Relaxed structures from a DFT study of Al on Zr's site in a stack of monoclinic ZrO2(010) between TiN(001) electrodes with 5.5 more O per nm²

They can include metastable forms and reference structures, such as a clean host or a free molecule. Learned potentials proposed many of the starting structures, and made any amorphous part.

A periodic cell (AlN60O124Ti60Zr55), relaxed in r2SCAN:
300
Lattice="10.6607 0 0 3.6445 10.1684 0 0.5174 -0.2549 30.6042" pbc="T T T"
Ti 5.799 7.681 0.025
N 11.205 2.243 0.127
N 11.924 6.383 0.147
Ti 9.837 6.641 0.063
N 6.085 9.834 0.116
N 8.905 0.407 0.203
N 4.808 1.29 0.158
N 7.18 3.019 0.173
N 3.019 3.867 0.199
N 5.377 5.605 0.2
N 7.814 7.218 0.243
N 3.643 8.124 0.2
N 10.194 8.923 0.234
N 9.531 4.681 0.257
Ti 11.284 2.132 2.137
N 0.326 0.062 2.235
Ti 8.934 0.478 2.212
N 6.844 0.898 2.208
Ti 4.765 1.32 2.192
N 2.696 1.74 2.212
N 9.223 2.57 2.216
Ti 7.168 2.998 2.228
N 5.081 3.443 2.179
Ti 3 3.806 2.231
N 11.617 4.269 2.175
N 7.462 5.121 2.238
N 3.33 6.004 2.19
N 9.866 6.797 2.229
N 5.724 7.699 2.206
Ti 3.646 8.168 2.218
N 12.242 8.516 2.208
N 8.111 9.363 2.178
Ti 6.019 9.861 2.185
Ti 9.544 4.647 2.262
Ti 5.382 5.565 2.267
Ti 11.938 6.396 2.253
Ti 7.802 7.227 2.285
Ti 10.189 8.956 2.27
N 4.765 1.313 4.33
Ti 2.7 1.716 4.344
N 11.297 2.154 4.329
N 7.157 3.008 4.343
Ti 5.076 3.431 4.323
N 3.019 3.85 4.331
Ti 11.629 4.25 4.307
Ti 3.326 5.987 4.311
Ti 5.71 7.692 4.319
Ti 8.098 9.364 4.303
N 6.025 9.793 4.338
Ti 0.307 0.067 4.38
N 8.906 0.472 4.359
Ti 6.84 0.891 4.36
Ti 9.235 2.571 4.357
N 9.544 4.685 4.363
Ti 7.463 5.115 4.361
N 5.397 5.561 4.352
N 11.927 6.387 4.353
Ti 9.863 6.803 4.365
N 7.783 7.239 4.376
N 3.641 8.111 4.357
Ti 12.235 8.525 4.37
N 10.167 8.932 4.363
Ti 7.156 3.009 6.44
N 5.098 3.437 6.441
Ti 3.006 3.856 6.434
N 11.618 4.266 6.432
Ti 5.375 5.586 6.447
N 8.081 9.354 6.446
N 0.288 0.061 6.493
Ti 8.891 0.514 6.468
N 6.83 0.89 6.501
Ti 4.763 1.285 6.455
N 2.707 1.718 6.48
Ti 11.299 2.197 6.514
N 9.223 2.579 6.5
Ti 9.563 4.641 6.458
N 7.464 5.119 6.475
N 3.332 5.981 6.488
Ti 11.958 6.336 6.472
N 9.864 6.784 6.51
Ti 7.757 7.26 6.464
N 5.702 7.672 6.515
Ti 3.652 8.084 6.48
N 12.218 8.525 6.502
Ti 10.113 8.948 6.477
Ti 6.037 9.764 6.502
N 4.825 1.43 8.418
N 3.125 3.818 8.407
N 5.407 5.518 8.447
N 11.28 2.142 8.459
N 9.458 4.665 8.501
N 11.97 6.413 8.492
N 7.826 7.178 8.541
N 3.576 8.179 8.509
N 10.111 8.906 8.492
N 5.9 9.78 8.468
N 8.857 0.521 8.61
N 7.154 3.008 8.554
Ti 6.816 0.952 8.71
Ti 5.084 3.474 8.723
Ti 9.93 6.606 8.669
Ti 12.19 8.497 8.696
Ti 10.87 0.126 8.768
Ti 7.41 5.106 8.76
Ti 2.89 1.462 8.931
Ti 9.259 2.714 9.027
Ti 3.325 5.982 8.97
Ti 5.594 7.653 8.966
Ti 8.2 9.016 9.181
Ti 12.048 3.965 9.293
O 3.727 0.414 10.311
O 4.472 6.765 10.343
O 2.223 2.444 10.411
O 2.523 5.081 10.511
O 10.169 6.238 10.545
O 6.445 8.209 10.537
O 10.699 0.51 10.635
O 6.707 0.879 10.626
O 4.892 3.568 10.634
O 10.655 3.579 10.585
O 7.41 5.009 10.607
O 11.975 8.623 10.577
O 9.01 8.609 10.821
O 8.526 2.536 10.925
Zr 8.759 0.336 11.507
Zr 9.142 4.675 11.592
Zr 6.411 2.646 11.806
Al 3.638 4.541 11.875
Zr 11.578 2.184 11.983
Zr 10.647 7.622 11.988
Zr 7.966 9.884 12.014
Zr 5.382 7.351 12.088
O 3.763 6.156 12.724
O 4.962 1.425 12.819
O 2.397 3.626 12.917
O 9.156 6.306 12.873
O 10.072 1.151 12.969
O 12.126 8.919 13.043
O 2.227 1.021 13.109
O 7.504 1.179 13.145
O 10.391 3.674 13.138
O 7.695 3.758 13.105
O 4.984 3.859 13.123
O 4.258 8.654 13.137
O 6.841 8.69 13.18
O 11.728 6.366 13.285
O 9.483 8.868 13.262
O 6.444 6.254 13.415
Zr 13.411 7.432 14.015
Zr 3.64 2.381 14.123
Zr 8.958 2.383 14.191
Zr 8.102 7.356 14.245
Zr 6.278 4.609 14.624
Zr 11.628 4.697 14.562
Zr 5.427 9.678 14.586
Zr 10.82 9.75 14.641
O 3.516 0.628 15.268
O 2.662 5.739 15.262
O 8.793 0.697 15.397
O 7.964 5.704 15.413
O 2.181 3.251 15.627
O 3.975 8.337 15.649
O 4.845 3.24 15.658
O 7.517 3.219 15.727
O 10.195 3.28 15.68
O 6.636 8.337 15.742
O 9.324 8.327 15.729
O 11.988 8.346 15.684
O 0.837 0.67 15.973
O 6.142 0.675 16.008
O 10.665 5.747 16.012
O 5.316 5.722 16.057
Zr 3.6 4.652 16.737
Zr 8.96 4.619 16.809
Zr 8.081 9.727 16.764
Zr 13.436 9.706 16.754
Zr 6.232 2.354 17.22
Zr 11.574 2.357 17.184
Zr 5.373 7.436 17.214
Zr 10.719 7.451 17.21
O 4.507 1.273 17.91
O 9.869 1.27 17.916
O 9.015 6.35 17.934
O 3.634 6.361 17.891
O 2.337 3.733 18.217
O 12.154 8.82 18.241
O 5.002 3.745 18.32
O 7.677 3.732 18.278
O 10.348 3.736 18.328
O 4.155 8.829 18.321
O 6.823 8.82 18.266
O 9.486 8.833 18.338
O 1.846 1.263 18.646
O 7.17 1.263 18.669
O 6.309 6.352 18.683
O 11.646 6.354 18.681
Zr 3.558 2.347 19.366
Zr 8.907 2.326 19.375
Zr 8.045 7.425 19.38
Zr 13.375 7.428 19.375
Zr 6.274 4.625 19.827
Zr 11.601 4.633 19.819
Zr 5.424 9.715 19.82
Zr 10.747 9.71 19.826
O 3.507 0.617 20.513
O 8.835 0.612 20.519
O 2.685 5.69 20.503
O 8.005 5.692 20.519
O 2.163 3.233 20.922
O 4.831 3.224 20.863
O 10.152 3.23 20.863
O 3.984 8.308 20.865
O 6.641 8.314 20.938
O 9.309 8.305 20.874
O 11.975 8.309 20.925
O 7.496 3.233 20.962
O 0.815 0.623 21.261
O 6.17 0.604 21.289
O 5.343 5.684 21.306
O 10.662 5.687 21.295
Zr 3.605 4.606 21.99
Zr 8.929 4.604 22.006
Zr 8.07 9.691 21.991
Zr 13.416 9.698 21.985
Zr 6.216 2.343 22.43
Zr 11.537 2.357 22.418
Zr 5.372 7.411 22.44
Zr 10.691 7.42 22.419
O 4.504 1.237 23.13
O 3.635 6.325 23.134
O 8.957 6.336 23.138
O 9.821 1.242 23.171
O 2.325 3.735 23.48
O 5 3.715 23.549
O 7.675 3.724 23.539
O 10.329 3.732 23.531
O 4.114 8.789 23.516
O 6.789 8.781 23.481
O 9.452 8.797 23.527
O 12.117 8.806 23.461
O 1.834 1.244 23.804
O 7.171 1.277 23.88
O 6.278 6.313 23.934
O 11.639 6.325 23.88
Zr 3.534 2.317 24.572
Zr 8.906 2.337 24.635
Zr 7.991 7.373 24.601
Zr 13.323 7.376 24.579
Zr 5.328 9.735 25.013
Zr 10.696 9.723 24.973
Zr 6.286 4.572 25.101
Zr 11.611 4.632 25.078
O 3.352 0.621 25.721
O 7.935 5.727 25.832
O 8.659 0.702 25.873
O 2.633 5.687 25.866
O 3.855 8.305 26.041
O 4.836 3.134 26.078
O 2.191 3.173 26.135
O 10.219 3.288 26.053
O 9.222 8.296 26.08
O 11.898 8.385 26.091
O 6.504 8.35 26.197
O 5.898 0.553 26.339
O 11.256 0.672 26.308
O 7.529 3.244 26.305
O 10.583 5.841 26.416
O 5.208 5.597 26.475
Zr 7.918 9.668 27.191
Zr 13.322 9.666 27.234
Zr 3.61 4.414 27.284
Zr 9.08 4.674 27.278
Zr 5.127 7.333 27.52
Zr 6.213 2.136 27.562
Zr 11.553 2.256 27.632
Zr 10.588 7.641 27.595
O 4.425 1.134 28.375
O 4.206 8.919 28.465
O 10.015 3.301 28.58
O 2.041 3.789 28.631
O 12.252 8.382 28.644
O 2.069 0.818 28.674
O 7.417 0.964 28.699
O 10.197 0.969 28.695
O 5.253 3.512 28.71
O 3.878 5.993 28.664
O 9.125 8.773 28.67
O 7.755 4.802 28.77
O 10.114 6.158 28.817
O 6.558 7.567 28.816
Ti 0.741 -0.123 29.964
Ti 3.344 1.221 30.05
Ti 9.767 2.375 30.248
Ti 7.356 0.747 30.491
Ti 12.266 3.998 30.526
Ti 7.928 4.867 30.53
Ti 5.487 3.321 30.596
Ti 3.856 5.88 30.567
Ti 12.651 8.292 30.557
Ti 8.775 8.994 30.587

A periodic cell (AlN60O124Ti60Zr55), relaxed in r2SCAN:
300
Lattice="10.6607 0 0 3.6445 10.1684 0 0.5174 -0.2549 30.6042" pbc="T T T"
Ti 5.83 7.66 0.012
N 11.244 2.213 0.121
N 11.956 6.359 0.147
Ti 9.867 6.622 0.057
N 6.115 9.808 0.112
N 8.934 0.37 0.196
N 4.84 1.264 0.152
N 7.215 2.99 0.16
N 3.051 3.83 0.195
N 9.565 4.655 0.249
N 5.405 5.579 0.202
N 7.839 7.195 0.239
N 3.678 8.089 0.206
N 10.224 8.891 0.227
Ti 11.32 2.098 2.137
N 0.36 0.029 2.228
Ti 8.971 0.442 2.2
N 6.882 0.864 2.199
Ti 4.801 1.288 2.188
N 2.731 1.709 2.204
N 9.259 2.538 2.206
Ti 7.202 2.963 2.22
N 5.117 3.412 2.172
Ti 3.039 3.772 2.225
N 11.652 4.238 2.17
N 7.498 5.091 2.231
N 3.364 5.969 2.188
Ti 11.97 6.369 2.247
N 9.901 6.768 2.225
N 5.759 7.666 2.205
Ti 3.681 8.134 2.22
N 12.278 8.483 2.208
N 8.147 9.332 2.172
Ti 6.053 9.831 2.182
Ti 9.577 4.62 2.257
Ti 5.421 5.532 2.262
Ti 7.836 7.2 2.279
Ti 10.23 8.924 2.267
Ti 6.888 0.855 4.347
N 4.807 1.276 4.318
Ti 2.736 1.687 4.336
N 11.335 2.12 4.324
Ti 9.274 2.537 4.345
N 7.198 2.971 4.333
Ti 5.118 3.39 4.321
N 3.057 3.813 4.33
Ti 11.664 4.216 4.301
N 5.434 5.525 4.344
Ti 3.363 5.946 4.306
Ti 5.749 7.66 4.333
Ti 8.143 9.334 4.296
N 6.064 9.762 4.324
Ti 0.341 0.033 4.375
N 8.947 0.433 4.359
N 9.582 4.651 4.358
Ti 7.503 5.078 4.353
N 11.966 6.35 4.354
Ti 9.902 6.767 4.358
N 7.824 7.207 4.365
N 3.681 8.072 4.359
Ti 12.28 8.487 4.373
N 10.21 8.897 4.358
Ti 4.812 1.23 6.438
Ti 7.212 2.961 6.438
N 5.139 3.391 6.435
Ti 3.044 3.823 6.444
N 11.657 4.224 6.443
Ti 5.409 5.54 6.434
N 3.37 5.932 6.444
N 8.13 9.318 6.434
N 0.327 0.006 6.495
Ti 8.948 0.467 6.483
N 6.885 0.846 6.488
N 2.749 1.687 6.471
Ti 11.331 2.158 6.51
N 9.268 2.54 6.482
Ti 9.599 4.614 6.459
N 7.496 5.091 6.469
Ti 12.002 6.288 6.489
N 9.901 6.751 6.504
Ti 7.81 7.239 6.451
N 5.742 7.642 6.494
Ti 3.677 8.022 6.466
N 12.275 8.473 6.525
Ti 10.186 8.905 6.468
Ti 6.062 9.753 6.468
N 4.872 1.294 8.404
N 3.159 3.789 8.434
N 5.943 9.77 8.428
N 11.31 2.085 8.455
N 7.218 2.96 8.51
N 9.49 4.647 8.485
N 5.432 5.521 8.463
N 11.993 6.371 8.497
N 7.868 7.196 8.53
N 10.179 8.878 8.496
N 8.913 0.489 8.604
N 3.664 8.008 8.633
Ti 6.888 0.884 8.719
Ti 5.153 3.367 8.68
Ti 9.927 6.594 8.673
Ti 12.271 8.368 8.727
Ti 0.26 0.102 8.815
Ti 7.418 5.111 8.753
Ti 5.706 7.703 8.763
Ti 2.898 1.468 8.927
Ti 9.285 2.694 9.046
Ti 3.462 5.869 9.133
Ti 8.29 9.108 9.12
Ti 12.029 3.981 9.265
O 3.678 0.35 10.305
O 2.209 2.398 10.415
O 5.047 3.232 10.474
O 10.6 3.526 10.532
O 10.15 6.233 10.549
O 6.067 8.062 10.489
O 6.757 0.794 10.627
O 2.29 4.989 10.568
O 7.415 4.972 10.577
O 12.007 8.57 10.599
O 10.703 0.483 10.651
O 4.433 5.942 10.782
O 8.903 8.593 10.806
O 8.504 2.514 10.944
Zr 8.761 0.315 11.527
Zr 9.118 4.675 11.596
Zr 6.412 2.615 11.808
Zr 11.565 2.223 11.979
Al 3.513 4.788 11.956
Zr 10.597 7.629 11.996
Zr 7.921 9.912 12.036
Zr 5.238 7.297 12.152
O 4.959 1.43 12.861
O 9.078 6.33 12.851
O 10.067 1.18 12.98
O 2.332 3.696 12.955
O 4.918 3.92 13.02
O 3.611 6.236 13.018
O 2.225 1.052 13.082
O 10.353 3.708 13.127
O 7.66 3.782 13.117
O 6.771 8.697 13.144
O 12.056 8.958 13.06
O 7.49 1.191 13.156
O 4.173 8.705 13.175
O 11.629 6.423 13.337
O 9.427 8.886 13.255
O 6.389 6.276 13.418
Zr 3.601 2.432 14.087
Zr 13.296 7.552 14.142
Zr 8.929 2.408 14.19
Zr 8.042 7.383 14.237
Zr 6.221 4.627 14.605
Zr 11.572 4.737 14.588
Zr 5.372 9.724 14.577
Zr 10.743 9.805 14.644
O 3.465 0.669 15.257
O 8.741 0.733 15.409
O 7.88 5.739 15.419
O 2.513 5.819 15.4
O 2.143 3.285 15.634
O 4.8 3.284 15.618
O 7.468 3.251 15.73
O 10.152 3.321 15.681
O 3.909 8.391 15.7
O 6.566 8.378 15.726
O 9.251 8.368 15.726
O 11.903 8.413 15.715
O 0.787 0.717 15.97
O 6.081 0.718 16.009
O 5.243 5.762 16.033
O 10.553 5.796 16.004
Zr 3.549 4.691 16.737
Zr 8.9 4.655 16.804
Zr 8.016 9.766 16.753
Zr 13.381 9.765 16.787
Zr 6.19 2.388 17.225
Zr 11.541 2.396 17.188
Zr 5.325 7.465 17.218
Zr 10.656 7.479 17.223
O 4.463 1.307 17.908
O 9.836 1.312 17.932
O 3.619 6.381 17.931
O 8.965 6.377 17.949
O 2.298 3.763 18.228
O 4.965 3.772 18.316
O 7.633 3.761 18.286
O 10.305 3.773 18.327
O 6.777 8.847 18.26
O 4.111 8.863 18.337
O 9.439 8.864 18.341
O 12.112 8.851 18.26
O 1.809 1.292 18.647
O 7.134 1.291 18.663
O 6.277 6.377 18.677
O 11.611 6.38 18.673
Zr 3.521 2.375 19.369
Zr 8.865 2.365 19.385
Zr 8.001 7.458 19.384
Zr 13.338 7.456 19.383
Zr 6.236 4.655 19.825
Zr 11.564 4.66 19.819
Zr 5.387 9.743 19.823
Zr 10.711 9.737 19.826
O 3.474 0.643 20.516
O 8.797 0.643 20.525
O 2.638 5.721 20.521
O 7.962 5.724 20.53
O 2.129 3.259 20.925
O 4.798 3.251 20.864
O 10.12 3.256 20.866
O 3.949 8.332 20.875
O 6.605 8.342 20.939
O 9.276 8.331 20.877
O 11.939 8.339 20.931
O 7.462 3.261 20.963
O 0.781 0.649 21.262
O 6.135 0.632 21.288
O 5.303 5.713 21.302
O 10.622 5.717 21.29
Zr 3.573 4.631 21.99
Zr 8.898 4.632 22.006
Zr 8.04 9.714 21.99
Zr 13.383 9.722 21.985
Zr 6.19 2.364 22.432
Zr 11.512 2.378 22.422
Zr 5.344 7.432 22.445
Zr 10.664 7.441 22.422
O 4.482 1.256 23.133
O 3.616 6.342 23.146
O 8.937 6.356 23.147
O 9.801 1.261 23.176
O 7.654 3.742 23.54
O 2.304 3.752 23.483
O 10.306 3.754 23.53
O 4.089 8.81 23.521
O 6.765 8.799 23.485
O 9.428 8.818 23.528
O 12.095 8.825 23.466
O 4.977 3.735 23.55
O 1.813 1.262 23.807
O 7.151 1.296 23.879
O 6.26 6.328 23.932
O 11.622 6.342 23.877
Zr 3.517 2.333 24.574
Zr 8.889 2.354 24.635
Zr 7.97 7.39 24.607
Zr 13.302 7.394 24.584
Zr 5.311 9.749 25.012
Zr 10.678 9.739 24.97
Zr 6.274 4.587 25.098
Zr 11.598 4.645 25.074
O 3.334 0.637 25.726
O 7.917 5.74 25.837
O 8.645 0.718 25.875
O 2.613 5.701 25.873
O 10.216 3.294 26.049
O 3.837 8.319 26.045
O 4.832 3.143 26.08
O 2.183 3.187 26.134
O 9.203 8.311 26.083
O 11.879 8.403 26.093
O 6.487 8.366 26.2
O 5.878 0.565 26.333
O 11.242 0.68 26.315
O 7.526 3.256 26.301
O 10.562 5.855 26.405
O 5.187 5.613 26.463
Zr 7.902 9.686 27.197
Zr 13.307 9.681 27.238
Zr 3.604 4.422 27.277
Zr 9.076 4.675 27.272
Zr 5.115 7.34 27.517
Zr 6.227 2.135 27.558
Zr 11.562 2.257 27.634
Zr 10.575 7.646 27.59
O 4.436 1.149 28.38
O 4.189 8.911 28.475
O 10.022 3.297 28.571
O 2.059 3.776 28.636
O 12.257 8.364 28.635
O 2.09 0.791 28.665
O 7.434 0.936 28.679
O 10.214 0.972 28.705
O 5.286 3.512 28.709
O 3.891 5.983 28.668
O 9.12 8.776 28.669
O 7.771 4.795 28.775
O 10.133 6.153 28.815
O 6.56 7.545 28.807
Ti 0.764 -0.135 29.966
Ti 3.357 1.212 30.053
Ti 9.791 2.367 30.245
Ti 7.384 0.721 30.476
Ti 12.292 3.97 30.537
Ti 7.959 4.846 30.534
Ti 12.678 8.262 30.533
Ti 5.517 3.293 30.586
Ti 3.887 5.855 30.57
Ti 8.798 8.978 30.59

A periodic cell (AlN60O124Ti60Zr55), relaxed in r2SCAN:
300
Lattice="10.6607 0 0 3.6445 10.1684 0 0.5174 -0.2549 30.6042" pbc="T T T"
Ti 5.87 7.689 0.003
N 4.879 1.295 0.146
N 11.29 2.236 0.116
N 7.257 3.013 0.148
N 11.995 6.382 0.143
Ti 9.91 6.644 0.051
N 6.16 9.832 0.108
N 8.969 0.39 0.192
N 3.092 3.864 0.19
N 5.448 5.606 0.19
N 7.879 7.222 0.228
N 3.724 8.113 0.191
N 10.262 8.917 0.22
N 9.608 4.681 0.253
Ti 11.366 2.129 2.131
N 0.409 0.058 2.211
Ti 9.017 0.474 2.19
N 6.927 0.895 2.185
Ti 4.847 1.322 2.179
N 2.778 1.738 2.193
N 9.306 2.569 2.201
Ti 7.254 2.99 2.213
N 5.163 3.443 2.163
Ti 3.082 3.804 2.22
N 11.698 4.266 2.167
N 7.545 5.12 2.221
N 3.409 6 2.18
Ti 12.017 6.397 2.238
N 9.945 6.796 2.216
N 5.804 7.696 2.189
Ti 3.729 8.162 2.198
N 12.324 8.51 2.19
N 8.192 9.363 2.164
Ti 6.101 9.86 2.172
Ti 9.626 4.642 2.253
Ti 5.465 5.561 2.254
Ti 7.881 7.229 2.267
Ti 10.27 8.96 2.256
N 9.001 0.466 4.33
Ti 6.939 0.886 4.334
N 4.856 1.309 4.302
Ti 2.783 1.719 4.326
N 11.391 2.15 4.317
N 7.247 3.009 4.312
Ti 5.162 3.426 4.304
N 3.11 3.847 4.324
Ti 11.724 4.252 4.295
N 9.634 4.687 4.349
Ti 7.547 5.125 4.341
N 5.485 5.556 4.339
Ti 3.419 5.986 4.296
N 12.015 6.389 4.344
Ti 5.802 7.689 4.297
N 3.732 8.106 4.339
Ti 12.326 8.519 4.341
N 10.257 8.93 4.335
Ti 8.186 9.361 4.284
N 6.116 9.791 4.317
Ti 0.401 0.055 4.352
Ti 9.333 2.569 4.364
Ti 9.946 6.802 4.353
N 7.87 7.241 4.36
Ti 9.012 0.479 6.431
Ti 4.857 1.265 6.408
Ti 7.251 3.019 6.393
N 5.191 3.415 6.409
Ti 3.092 3.846 6.441
N 11.72 4.269 6.415
Ti 9.685 4.661 6.443
Ti 5.469 5.582 6.438
Ti 10.222 8.94 6.425
N 8.179 9.35 6.446
N 0.396 0.052 6.467
N 6.941 0.89 6.458
N 2.805 1.704 6.469
Ti 11.406 2.183 6.482
N 9.328 2.58 6.495
N 7.568 5.12 6.46
N 3.429 5.973 6.502
Ti 12.057 6.346 6.483
N 9.942 6.796 6.489
Ti 7.831 7.272 6.466
N 5.794 7.668 6.466
Ti 3.757 8.086 6.474
N 12.316 8.531 6.461
Ti 6.119 9.758 6.475
N 4.946 1.295 8.383
N 3.194 3.734 8.411
N 5.514 5.491 8.431
N 12.027 6.514 8.448
N 11.372 2.132 8.473
N 7.275 3.011 8.466
N 9.652 4.655 8.536
N 7.869 7.27 8.537
N 3.68 8.175 8.479
N 10.237 8.954 8.453
N 6.042 9.751 8.46
N 8.988 0.474 8.561
Ti 9.966 6.655 8.63
Ti 6.956 0.961 8.659
Ti 9.331 2.664 8.719
Ti 5.211 3.4 8.7
Ti 7.505 5.084 8.733
Ti 12.248 8.503 8.687
Ti 0.318 0.084 8.803
Ti 2.938 1.538 8.901
Ti 3.513 6.034 8.904
Ti 5.815 7.724 9.039
Ti 8.314 9.29 9.019
Ti 12.115 3.93 9.331
O 3.756 0.541 10.287
O 4.603 6.808 10.295
O 2.175 2.451 10.426
O 2.675 5.232 10.351
O 5.191 3.276 10.461
O 7.562 4.979 10.534
O 10.073 6.4 10.503
O 10.83 0.313 10.646
O 7.053 1.065 10.587
O 12.024 8.62 10.58
O 9.374 2.553 10.705
O 6.45 8.307 10.725
O 9.078 8.835 10.749
O 11.301 4.239 11.093
Zr 8.832 0.331 11.435
Zr 9.249 4.705 11.567
Zr 11.431 2.227 11.936
Zr 10.493 7.743 11.945
Zr 7.733 9.743 11.942
Zr 6.188 2.531 12.013
Al 2.233 5.172 12.044
Zr 5.233 7.314 12.151
O 3.546 6.224 12.736
O 4.745 1.276 12.824
O 9.099 6.337 12.867
O 9.967 1.124 12.973
O 7.661 3.684 13.001
O 11.723 6.19 13.047
O 2.04 1.08 13.147
O 2.206 3.693 13.08
O 11.973 8.853 13.081
O 7.39 1.121 13.18
O 10.237 3.637 13.235
O 4.117 8.656 13.199
O 4.999 3.67 13.274
O 6.671 8.656 13.272
O 9.301 8.866 13.268
O 6.344 6.198 13.405
Zr 3.531 2.39 14.108
Zr 13.277 7.493 14.098
Zr 8.831 2.356 14.199
Zr 7.987 7.338 14.264
Zr 5.301 9.716 14.615
Zr 6.166 4.592 14.665
Zr 11.483 4.596 14.671
Zr 10.674 9.747 14.653
O 3.374 0.653 15.31
O 2.489 5.749 15.305
O 8.662 0.67 15.428
O 7.858 5.695 15.434
O 2.05 3.244 15.706
O 4.697 3.24 15.741
O 7.399 3.206 15.727
O 10.072 3.255 15.741
O 3.845 8.345 15.693
O 9.198 8.324 15.744
O 11.852 8.328 15.698
O 6.515 8.347 15.784
O 0.705 0.674 16.021
O 6.009 0.679 16.017
O 5.184 5.735 16.05
O 10.518 5.762 16.009
Zr 8.846 4.614 16.837
Zr 3.479 4.659 16.762
Zr 7.956 9.733 16.775
Zr 13.314 9.716 16.792
Zr 11.47 2.34 17.248
Zr 6.11 2.35 17.245
Zr 5.272 7.438 17.244
Zr 10.606 7.447 17.239
O 3.55 6.357 17.932
O 4.414 1.261 17.954
O 9.769 1.26 17.969
O 8.921 6.34 17.965
O 2.241 3.731 18.265
O 7.571 3.726 18.291
O 6.727 8.821 18.3
O 12.052 8.815 18.265
O 4.903 3.746 18.361
O 10.245 3.739 18.36
O 4.059 8.828 18.353
O 9.388 8.828 18.356
O 1.762 1.255 18.683
O 7.078 1.259 18.685
O 6.229 6.346 18.69
O 11.563 6.344 18.686
Zr 3.474 2.35 19.402
Zr 8.806 2.333 19.41
Zr 7.957 7.429 19.404
Zr 13.286 7.429 19.402
Zr 6.187 4.627 19.846
Zr 11.52 4.63 19.841
Zr 5.343 9.704 19.848
Zr 10.66 9.709 19.841
O 2.596 5.699 20.539
O 7.921 5.696 20.544
O 3.421 0.62 20.554
O 8.744 0.618 20.552
O 2.089 3.237 20.948
O 4.755 3.224 20.896
O 10.078 3.229 20.888
O 3.907 8.307 20.891
O 9.234 8.307 20.893
O 11.898 8.313 20.939
O 7.42 3.238 20.976
O 6.567 8.31 20.959
O 0.737 0.625 21.279
O 6.092 0.61 21.302
O 5.262 5.693 21.315
O 10.584 5.696 21.305
Zr 3.538 4.614 22.011
Zr 8.865 4.614 22.02
Zr 8.004 9.694 22.009
Zr 13.347 9.703 21.999
Zr 11.48 2.353 22.44
Zr 10.633 7.419 22.439
Zr 6.157 2.342 22.45
Zr 5.312 7.409 22.466
O 4.464 1.229 23.163
O 9.778 1.239 23.199
O 3.592 6.323 23.169
O 8.912 6.337 23.162
O 2.279 3.734 23.501
O 10.282 3.738 23.542
O 4.061 8.792 23.537
O 6.735 8.785 23.499
O 9.401 8.798 23.545
O 12.065 8.809 23.475
O 4.952 3.717 23.566
O 7.629 3.724 23.552
O 1.8 1.244 23.816
O 7.134 1.279 23.888
O 6.244 6.309 23.934
O 11.607 6.326 23.881
Zr 3.5 2.317 24.593
Zr 8.87 2.344 24.65
Zr 7.947 7.382 24.622
Zr 13.28 7.391 24.602
Zr 5.289 9.738 25.023
Zr 10.652 9.729 24.978
Zr 6.258 4.575 25.108
Zr 11.585 4.634 25.079
O 3.311 0.627 25.753
O 7.899 5.729 25.843
O 8.62 0.713 25.888
O 2.594 5.698 25.889
O 4.825 3.138 26.091
O 2.178 3.185 26.139
O 10.211 3.284 26.057
O 3.819 8.317 26.063
O 9.176 8.298 26.102
O 11.864 8.402 26.094
O 6.468 8.353 26.191
O 5.852 0.548 26.339
O 11.225 0.683 26.32
O 7.52 3.25 26.311
O 10.543 5.854 26.397
O 5.175 5.622 26.459
Zr 7.872 9.665 27.222
Zr 3.605 4.428 27.277
Zr 9.074 4.674 27.268
Zr 13.293 9.694 27.254
Zr 5.109 7.346 27.529
Zr 6.227 2.112 27.558
Zr 11.571 2.258 27.637
Zr 10.576 7.649 27.591
O 4.443 1.149 28.387
O 4.189 8.928 28.476
O 10.041 3.316 28.578
O 2.079 3.778 28.637
O 12.268 8.365 28.633
O 2.106 0.789 28.66
O 7.463 0.931 28.669
O 10.23 0.991 28.71
O 5.32 3.512 28.708
O 3.91 5.984 28.673
O 9.148 8.795 28.673
O 7.791 4.838 28.777
O 10.172 6.157 28.819
O 6.585 7.61 28.785
Ti 0.789 -0.12 29.963
Ti 3.381 1.231 30.052
Ti 9.825 2.395 30.25
Ti 7.425 0.744 30.471
Ti 12.335 3.994 30.535
Ti 7.995 4.876 30.534
Ti 12.713 8.278 30.534
Ti 5.559 3.312 30.579
Ti 3.932 5.871 30.576
Ti 8.84 9.006 30.587
